Relaxed surfaces of Ga3Hf10C6Pb2 (P-6m2)

Miller indices refer to the conventional cell with roughly a = 3.3 Å, c = 36.9 Å. A slab's termination, or an adsorbate's site, needn't be the most stable one. Unless it was free, the lattice is the bulk crystal's, which may come from another functional.

A (0001) slab (6 C, 3 Ga, 10 Hf and 2 Pb atoms), relaxed in r2SCAN:
21
Lattice="3.3001 0 0 -1.65 2.8579 0 0 0 48.7557" pbc="T T F"
Pb 0 1.905 7.396
Hf 1.65 0.953 10.098
C 0 0 11.258
Hf 0 1.905 12.645
C 1.65 0.953 14.031
Hf 0 0 15.196
Ga 0 1.905 17.441
Hf 0 0 19.661
C 1.65 0.953 20.908
Hf 0 1.905 22.148
Ga 0 0 24.378
Hf 0 1.905 26.608
C 1.65 0.953 27.848
Hf 0 0 29.094
Ga 0 1.905 31.315
Hf 0 0 33.559
C 1.65 0.953 34.724
Hf 0 1.905 36.111
C 0 0 37.498
Hf 1.65 0.953 38.657
Pb 0 1.905 41.36

A (10-10) slab (24 C, 12 Ga, 40 Hf and 8 Pb atoms), relaxed in r2SCAN with the first 42 atoms held:
84
Lattice="3.3001 0 0 0 37.1095 0 0 0 29.2897" pbc="T T F"
Ga 0 0 12.263
Hf 0 4.713 12.263
Hf 0 9.172 12.263
C 0 13.104 12.263
C 0 24.006 12.263
Hf 0 27.937 12.263
Hf 0 32.397 12.263
Hf 1.65 2.226 13.216
Ga 1.65 6.93 13.216
Hf 1.65 11.723 13.216
Pb 1.65 16.878 13.216
Pb 1.65 20.232 13.216
Hf 1.65 25.387 13.216
Ga 1.65 30.179 13.216
Hf 1.65 34.883 13.216
C 0 3.466 14.169
C 0 10.335 14.169
Hf 0 14.264 14.169
Hf 0 22.846 14.169
C 0 26.775 14.169
C 0 33.643 14.169
Ga 1.65 0 15.121
Hf 1.65 4.713 15.121
Hf 1.65 9.172 15.121
C 1.65 13.104 15.121
C 1.65 24.006 15.121
Hf 1.65 27.937 15.121
Hf 1.65 32.397 15.121
Hf 0 2.226 16.074
Ga 0 6.93 16.074
Hf 0 11.723 16.074
Pb 0 16.878 16.074
Pb 0 20.232 16.074
Hf 0 25.387 16.074
Ga 0 30.179 16.074
Hf 0 34.883 16.074
C 1.65 3.466 17.026
C 1.65 10.335 17.026
Hf 1.65 14.264 17.026
Hf 1.65 22.846 17.026
C 1.65 26.775 17.026
C 1.65 33.643 17.026
Pb 1.65 16.657 7.148
Pb 1.65 20.453 7.148
Hf 0 14.182 8.571
Hf 0 22.927 8.571
C 1.65 13.03 9.384
C 1.65 24.079 9.384
Ga 1.65 0 9.866
Pb 0 16.879 10.096
Pb 0 20.23 10.096
Hf 0 2.244 10.478
Hf 0 11.745 10.497
Hf 0 25.365 10.497
Hf 0 34.865 10.478
C 1.65 3.515 11.266
C 1.65 10.328 11.312
Hf 1.65 14.316 11.321
Hf 1.65 22.794 11.321
C 1.65 26.782 11.312
C 1.65 33.595 11.266
Ga 0 0 17.936
Hf 0 4.736 17.963
Hf 0 9.13 17.966
C 0 13.127 17.976
C 0 23.982 17.976
Hf 0 27.98 17.966
Hf 0 32.374 17.963
Hf 1.65 11.698 18.799
Hf 1.65 25.411 18.799
Hf 1.65 2.215 18.872
Ga 1.65 6.936 18.945
Ga 1.65 30.174 18.945
Hf 1.65 34.894 18.872
C 0 3.411 19.894
C 0 10.404 19.883
C 0 26.705 19.883
C 0 33.699 19.894
Hf 1.65 4.668 20.696
Hf 1.65 9.221 20.706
Hf 1.65 27.889 20.706
Hf 1.65 32.441 20.696
Ga 0 6.932 21.316
Ga 0 30.178 21.316

A (10-11) slab (24 C, 12 Ga, 40 Hf and 8 Pb atoms), relaxed in r2SCAN with the first 54 atoms held:
84
Lattice="3.3001 0 0 1.65 37.2194 0 0 0 31.0757" pbc="T T F"
Hf 1.65 1.708 11.816
C 1.65 26.33 11.802
C 1.65 33.178 12.329
Hf 1.65 11.176 12.546
C 3.3 23.496 12.539
Hf 3.3 27.416 12.841
C 3.3 2.871 12.862
Pb 1.65 16.316 12.941
Pb 1.65 19.66 13.199
Hf 3.3 31.862 13.183
C 3.3 9.719 13.389
Ga 3.3 36.561 13.545
Hf 1.65 24.8 13.595
Hf 3.3 13.637 13.691
Hf 1.65 4.041 13.907
Ga 1.65 29.578 13.963
Hf 1.65 8.487 14.249
Hf 3.3 22.193 14.35
Hf 1.65 34.268 14.324
C 1.65 12.407 14.551
Hf 3.3 1.488 14.666
C 3.3 26.111 14.651
Ga 3.3 6.178 15.027
C 3.3 32.959 15.179
Hf 3.3 10.957 15.395
C 1.65 23.277 15.389
C 1.65 2.651 15.711
Hf 1.65 27.197 15.69
Pb 3.3 16.097 15.791
Pb 3.3 19.44 16.049
Hf 1.65 31.643 16.033
C 1.65 9.499 16.238
Hf 3.3 24.58 16.444
Ga 1.65 36.342 16.395
Hf 1.65 13.417 16.54
Hf 3.3 3.821 16.757
Ga 3.3 29.359 16.812
Hf 3.3 8.267 17.099
Hf 1.65 21.974 17.199
Hf 3.3 34.049 17.174
C 3.3 12.187 17.401
Hf 1.65 1.269 17.515
C 1.65 25.891 17.501
Ga 1.65 5.959 17.877
C 1.65 32.739 18.028
Hf 1.65 10.737 18.245
C 3.3 23.057 18.238
Hf 3.3 26.977 18.54
C 3.3 2.432 18.561
Pb 1.65 15.877 18.641
Hf 3.3 31.423 18.882
C 3.3 9.28 19.088
Ga 3.3 36.122 19.244
Hf 1.65 24.361 19.294
Pb 1.65 20.573 7.035
Hf 3.3 22.74 8.76
C 1.65 23.8 9.701
Pb 3.3 16.401 9.929
Pb 3.3 19.869 9.973
Hf 3.3 24.987 10.888
Hf 1.65 13.832 10.97
Ga 1.65 36.739 11.099
Hf 1.65 22.348 11.507
C 3.3 12.557 11.612
Hf 3.3 34.482 11.599
Hf 3.3 13.166 19.4
Hf 1.65 3.625 19.586
Ga 1.65 29.132 19.672
Hf 1.65 8.001 19.927
Hf 1.65 33.853 19.971
Hf 3.3 1.045 20.306
C 1.65 11.961 20.262
C 3.3 25.589 20.399
Ga 3.3 5.738 20.747
C 3.3 32.585 20.902
Hf 3.3 10.484 20.964
Hf 1.65 26.75 21.285
C 1.65 2.163 21.415
Hf 1.65 31.267 21.603
C 1.65 9.108 21.946
Ga 3.3 28.972 22.048
Hf 3.3 3.347 22.317
Hf 3.3 7.869 22.676
Ga 1.65 5.547 23.12

A (10-12) slab (24 C, 12 Ga, 40 Hf and 8 Pb atoms), relaxed in r2SCAN with the first 33 atoms held:
84
Lattice="3.3001 0 0 0 37.5471 0 0 0 25.995" pbc="T T F"
C 0 26.173 11.048
Hf 1.65 34.331 11.341
C 1.65 9.489 11.37
Pb 0 16.101 11.425
Hf 0 3.788 11.456
C 1.65 23.291 11.568
Pb 0 19.416 11.935
Hf 1.65 1.185 12.019
Hf 1.65 13.373 11.968
Hf 0 8.195 12.135
C 0 32.961 12.094
Hf 1.65 27.177 12.167
Ga 1.65 5.834 12.735
C 0 12.081 12.733
Hf 0 24.511 12.72
Hf 1.65 31.584 12.846
C 0 2.266 13.149
Hf 1.65 21.854 13.275
Ga 0 29.248 13.45
Hf 1.65 10.571 13.465
Ga 1.65 36.242 13.563
C 1.65 25.738 13.873
C 0 9.054 14.195
Pb 1.65 15.666 14.249
Hf 0 33.896 14.166
Hf 1.65 3.353 14.281
C 0 22.856 14.393
Hf 0 0.75 14.844
Hf 0 12.937 14.793
Pb 1.65 18.981 14.76
C 1.65 32.526 14.919
Hf 1.65 7.76 14.959
Hf 0 26.742 14.991
Hf 1.65 22.619 7.766
C 0 3.302 7.851
Hf 1.65 11.4 8.009
Ga 0 30.087 8.09
Pb 1.65 16.433 8.415
C 0 9.952 8.549
C 1.65 26.495 8.459
Hf 1.65 4.3 8.613
C 0 23.524 8.714
Hf 0 34.765 8.66
Pb 1.65 19.798 8.783
Ga 1.65 36.97 8.856
Hf 0 1.69 9.126
Hf 0 13.796 9.165
Hf 0 27.502 9.184
C 1.65 33.428 9.227
Hf 1.65 8.636 9.331
C 1.65 12.484 9.911
Hf 1.65 24.929 9.874
Ga 0 6.294 10.028
Hf 0 32.068 10.024
C 1.65 2.739 10.34
Hf 0 22.239 10.493
Ga 1.65 29.678 10.629
Hf 0 11.008 10.683
Ga 0 36.654 10.983
C 1.65 11.652 15.545
Hf 1.65 24.117 15.518
Ga 0 5.379 15.563
Hf 0 31.118 15.592
C 1.65 1.791 15.955
Hf 0 21.468 16.171
Ga 1.65 28.769 16.236
Ga 0 35.777 16.343
Hf 0 10.174 16.365
C 0 25.344 16.715
C 1.65 8.549 17.02
Hf 1.65 33.404 16.954
Hf 0 2.84 17.088
Pb 0 15.318 17.303
C 1.65 22.527 17.258
Hf 1.65 0.272 17.53
Hf 1.65 12.571 17.614
Pb 0 18.449 17.566
Hf 0 7.335 17.703
Hf 1.65 26.371 17.8
C 0 31.989 17.777
Ga 1.65 5.015 17.899
C 0 11.463 18.109
Hf 0 23.749 18.212
Hf 1.65 30.648 18.262
